Relaxed crystal structures

Cs2TiCl4F2 (C2/m), relaxed in r2SCAN+rVV10:
{"group": "C2/m", "cell": {"a": 9.918, "b": 9.991, "c": 7.012, "beta": 134.74}, "sites": [["Cs", "4g", 0, 0.2785, 0], ["Ti", "2c", 0, 0, 0.5], ["Cl", "4h", 0, 0.2375, 0.5], ["Cl", "4i", 0.1995, 0, 0.9706], ["F", "4i", 0.2131, 0, 0.5605]]}

CsTlF4 (P21/c), relaxed in r2SCAN+rVV10:
{"group": "P2_1/c", "cell": {"a": 6.739, "b": 6.078, "c": 5.552, "beta": 88.1}, "sites": [["Tl", "2a", 0, 0, 0], ["Cs", "2d", 0.5, 0, 0.5], ["F", "4e", 0.0763, 0.325, 0.1596], ["F", "4e", 0.3005, 0.9271, 0.0165]]}

Cs2OsO4Cl2 (P-4), relaxed in r2SCAN+rVV10:
{"group": "P-4", "cell": {"a": 4.817, "c": 11.065}, "sites": [["Os", "1a", 0, 0, 0], ["O", "4h", 0.1604, 0.2399, 0.0883], ["Cs", "2g", 0, 0.5, 0.3491], ["Cl", "2g", 0, 0.5, 0.6603]]}

Cs2OsO4Cl2 (P-4m2), relaxed in r2SCAN+rVV10:
{"group": "P-4m2", "cell": {"a": 5.681, "c": 7.916}, "sites": [["Cs", "1a", 0, 0, 0], ["Cs", "1c", 0.5, 0.5, 0.5], ["Os", "1b", 0.5, 0.5, 0], ["O", "4k", 0.2559, 0.5, 0.1246], ["Cl", "2g", 0, 0.5, 0.7471]]}

Cs2OsO4Br2 (R3m), relaxed in r2SCAN+rVV10:
{"group": "R3m", "cell": {"a": 6.101, "c": 26.398}, "sites": [["Os", "3a", 0, 0, 0], ["O", "3a", 0, 0, 0.0644], ["O", "9b", 0.8458, 0.1542, 0.9812], ["Cs", "3a", 0, 0, 0.7437], ["Cs", "3a", 0, 0, 0.546], ["Br", "3a", 0, 0, 0.8742], ["Br", "3a", 0, 0, 0.4012]]}

Cs2OsO4Br2 (P1), relaxed in r2SCAN+rVV10:
{"group": "P1", "cell": {"a": 5.046, "b": 5.007, "c": 10.77, "alpha": 81.23, "beta": 83.97, "gamma": 90.31}, "sites": [["Os", "1a", 0, 0, 0], ["O", "1a", 0.1458, 0.2852, 0.9123], ["O", "1a", 0.7858, 0.8563, 0.9162], ["O", "1a", 0.2357, 0.7816, 0.0521], ["O", "1a", 0.8223, 0.0945, 0.1287], ["Br", "1a", 0.2554, 0.9428, 0.6727], ["Cs", "1a", 0.7421, 0.4461, 0.6878], ["Cs", "1a", 0.3225, 1.0604, 0.3379], ["Br", "1a", 0.8209, 0.5538, 0.3498]]}

Cs2OsO4Cl2 (C2), relaxed in r2SCAN+rVV10:
{"group": "C2", "cell": {"a": 21.149, "b": 4.742, "c": 4.826, "beta": 95.52}, "sites": [["Os", "2a", 0, 0, 0], ["O", "4c", 0.041, 0.7972, 0.7879], ["O", "4c", 0.0514, 0.2116, 0.197], ["Cl", "4c", 0.1731, 0.8049, 0.2213], ["Cs", "4c", 0.1652, 0.3108, 0.7148]]}

Cs2OsO4Cl2 (R3m), relaxed in r2SCAN+rVV10:
{"group": "R3m", "cell": {"a": 5.892, "c": 25.692}, "sites": [["Os", "3a", 0, 0, 0], ["O", "3a", 0, 0, 0.0662], ["O", "9b", 0.84, 0.16, 0.9813], ["Cs", "3a", 0, 0, 0.7488], ["Cs", "3a", 0, 0, 0.5428], ["Cl", "3a", 0, 0, 0.8782], ["Cl", "3a", 0, 0, 0.4035]]}

Cs2OsO4F2 (R3), relaxed in r2SCAN:
{"group": "R3", "cell": {"a": 5.08, "c": 28.737}, "sites": [["Os", "3a", 0, 0, 0], ["O", "3a", 0, 0, 0.0598], ["O", "9b", 0.3314, 0.0022, 0.9888], ["Cs", "3a", 0, 0, 0.7757], ["Cs", "3a", 0, 0, 0.5639], ["F", "3a", 0, 0, 0.9237], ["F", "3a", 0, 0, 0.4673]]}

Cs2RuO4Cl2 (R3m), relaxed in r2SCAN:
{"group": "R3m", "cell": {"a": 5.947, "c": 26.507}, "sites": [["Ru", "3a", 0, 0, 0], ["O", "3a", 0, 0, 0.0636], ["O", "9b", 0.8435, 0.1565, 0.9811], ["Cs", "3a", 0, 0, 0.7487], ["Cs", "3a", 0, 0, 0.544], ["Cl", "3a", 0, 0, 0.8765], ["Cl", "3a", 0, 0, 0.4105]]}

Cs2OsO4F2 (Imm2), relaxed in r2SCAN+rVV10:
{"group": "Imm2", "cell": {"a": 8.722, "b": 6.221, "c": 6.62}, "sites": [["Os", "2a", 0, 0, 0.044], ["O", "4c", 0.1957, 0, 0.981], ["O", "4d", 0, 0.2147, 0.2111], ["F", "4d", 0, 0.2184, 0.8079], ["Cs", "4c", 0.2416, 0, 0.5229]]}
